Relaxed structures: Pm-3m HoTl(100) on I4/mmm Ba2PbO4(001)

5 cells of HoTl(100) on 4 of Ba2PbO4(001), with [02-1] along [010]; the film is strained by +3.3% and +3.3% in the plane and −5.6% along its normal. The learned potential PET-MAD placed the film on the substrate, for up to three pairs of terminations. DFT then relaxed up to 6 Å on each side of the interface, with the rest of the substrate held and the rest of the film rigid, and the same atoms of each slab alone.

The interface (24 Ba, 20 Ho, 48 O, 12 Pb and 20 Tl atoms), relaxed in r2SCAN+rVV10:
124
Lattice="8.6206 0 0 0 8.6206 0 0 0 48" pbc="T T F"
O 4.304 0.004 7.366
O 8.615 0.004 7.366
O 4.304 4.314 7.366
O 8.615 4.314 7.366
Ba 2.155 2.153 7.583
Ba 6.465 2.153 7.583
Ba 2.155 6.463 7.583
Ba 6.465 6.463 7.583
Pb 4.308 0.002 9.493
Pb 8.619 0.002 9.493
O 4.3 2.157 9.482
O 8.61 2.157 9.482
O 2.152 4.306 9.485
Pb 4.308 4.312 9.493
O 6.463 4.306 9.485
Pb 8.619 4.312 9.493
O 4.3 6.467 9.482
O 8.61 6.467 9.482
O 2.152 8.616 9.485
O 6.463 8.616 9.485
Ba 2.148 2.151 11.416
Ba 6.458 2.151 11.416
Ba 2.148 6.462 11.416
Ba 6.458 6.462 11.416
O 4.309 0.007 11.649
O 8.619 0.007 11.649
O 4.309 4.317 11.649
O 8.619 4.317 11.649
O 2.155 2.155 13.949
O 6.466 2.155 13.949
O 2.155 6.466 13.949
O 6.466 6.466 13.949
Ba 0 0 14.192
Ba 4.31 0 14.192
Ba 0 4.31 14.192
Ba 4.31 4.31 14.192
O 2.155 0 16.11
O 6.466 0 16.11
O 0 2.155 16.11
Pb 2.155 2.155 16.11
O 4.31 2.155 16.11
Pb 6.466 2.155 16.11
O 2.155 4.31 16.11
O 6.466 4.31 16.11
O 0 6.466 16.11
Pb 2.155 6.466 16.11
O 4.31 6.466 16.11
Pb 6.466 6.466 16.11
Ba 0 0 18.027
Ba 4.31 0 18.027
Ba 0 4.31 18.027
Ba 4.31 4.31 18.027
O 2.155 2.155 18.271
O 6.466 2.155 18.271
O 2.155 6.466 18.271
O 6.466 6.466 18.271
O 4.417 8.489 20.548
O 0.427 4.398 20.648
O 3.861 4.399 20.646
O 8.514 8.508 20.554
Ba 6.462 1.977 20.777
Ba 2.147 6.336 20.809
Ba 6.467 6.552 20.757
Ba 2.145 2.409 20.884
O 6.457 4.252 21.697
Pb 0.006 8.61 22.672
Pb 4.297 8.604 22.664
Pb 4.466 4.315 22.791
Pb 8.447 4.316 22.799
O 0 2.079 22.92
O 4.301 2.072 22.91
O 6.459 0.041 23.145
O 2.143 4.293 23.123
O 4.389 6.559 23.22
O 8.536 6.56 23.201
O 2.153 8.619 23.191
Ba 2.148 6.368 24.611
Ba 2.157 2.217 24.731
Ba 6.464 2.141 24.773
Ba 6.469 6.573 24.908
O 4.275 2.002 26.537
O 0.037 2.364 26.526
O 6.285 4.377 26.544
O 6.644 0.039 26.568
Ho 4.833 0.308 27.618
Ho 8.384 0.586 27.602
Ho 4.557 3.817 27.566
Ho 8.101 4.092 27.558
Ho 2.136 6.494 28.493
Tl 6.453 2.207 29.727
Tl 2.784 0.605 29.946
Tl 4.855 5.837 29.925
Tl 8.016 7.168 29.934
Tl 1.443 3.775 29.957
Ho 0.301 1.296 31.576
Ho 3.949 3.093 31.552
Ho 7.322 4.695 31.58
Ho 5.533 8.321 31.56
Ho 2.119 6.493 31.765
Tl 2.98 0.465 33.433
Tl 6.428 2.189 33.433
Tl 1.256 3.913 33.433
Tl 4.704 5.637 33.433
Tl 8.152 7.362 33.433
Ho 0.394 1.327 35.193
Ho 3.842 3.051 35.193
Ho 7.29 4.775 35.193
Ho 2.118 6.499 35.193
Ho 5.566 8.223 35.193
Tl 2.983 0.467 37.038
Tl 6.431 2.191 37.038
Tl 1.259 3.915 37.038
Tl 4.707 5.639 37.038
Tl 8.156 7.363 37.038
Ho 0.393 1.323 38.833
Ho 3.842 3.047 38.833
Ho 7.29 4.771 38.833
Ho 2.117 6.495 38.833
Ho 5.566 8.22 38.833
Tl 2.981 0.457 40.465
Tl 6.429 2.181 40.465
Tl 1.257 3.906 40.465
Tl 4.705 5.63 40.465
Tl 8.153 7.354 40.465

The strained slab of Pm-3m HoTl(100) alone (20 Ho and 20 Tl atoms), relaxed in r2SCAN+rVV10:
40
Lattice="8.6206 0 0 0 8.6206 0 0 0 25.6" pbc="T T F"
Ho 0.382 1.361 6.711
Ho 3.843 3.085 6.711
Ho 7.288 4.804 6.714
Ho 2.113 6.533 6.714
Ho 5.558 8.263 6.715
Tl 2.971 0.503 8.264
Tl 6.423 2.223 8.275
Tl 1.253 3.943 8.264
Tl 4.701 5.671 8.263
Tl 8.145 7.394 8.263
Ho 0.388 1.357 10.176
Ho 3.836 3.089 10.176
Ho 7.289 4.811 10.175
Ho 2.112 6.533 10.174
Ho 5.556 8.255 10.175
Tl 2.974 0.5 11.929
Tl 6.422 2.225 11.929
Tl 1.25 3.949 11.929
Tl 4.698 5.673 11.929
Tl 8.146 7.397 11.929
Ho 0.388 1.363 13.689
Ho 3.836 3.087 13.689
Ho 7.284 4.811 13.689
Ho 2.112 6.535 13.689
Ho 5.56 8.259 13.689
Tl 2.978 0.502 15.535
Tl 6.426 2.226 15.535
Tl 1.253 3.95 15.535
Tl 4.702 5.675 15.535
Tl 8.15 7.399 15.535
Ho 0.387 1.359 17.329
Ho 3.836 3.083 17.329
Ho 7.284 4.807 17.329
Ho 2.112 6.531 17.329
Ho 5.56 8.255 17.329
Tl 2.975 0.493 18.961
Tl 6.423 2.217 18.961
Tl 1.251 3.941 18.961
Tl 4.699 5.665 18.961
Tl 8.148 7.389 18.961
